Relaxed structures from a DFT study of gaseous PbS; name: lead monosulfide

They can include metastable forms and fragments. An ion may have rearranged or come apart. Learned potentials proposed many of the starting structures.

The neutral form of PbS (1 Pb and 1 S atoms, singlet), relaxed in ωB97X-D3(BJ):
2
pbc="F F F"
Pb 0.52 -0.625 -0.781
S -0.52 0.625 0.781

The cation of PbS (1 Pb and 1 S atoms, charge +1, doublet), relaxed in ωB97X-D3(BJ):
2
pbc="F F F"
Pb 0.584 -0.657 -0.832
S -0.584 0.657 0.832

The anion of PbS (1 Pb and 1 S atoms, charge -1, doublet), relaxed in ωB97X-D3(BJ):
2
pbc="F F F"
Pb 0.567 -0.639 -0.809
S -0.567 0.639 0.809
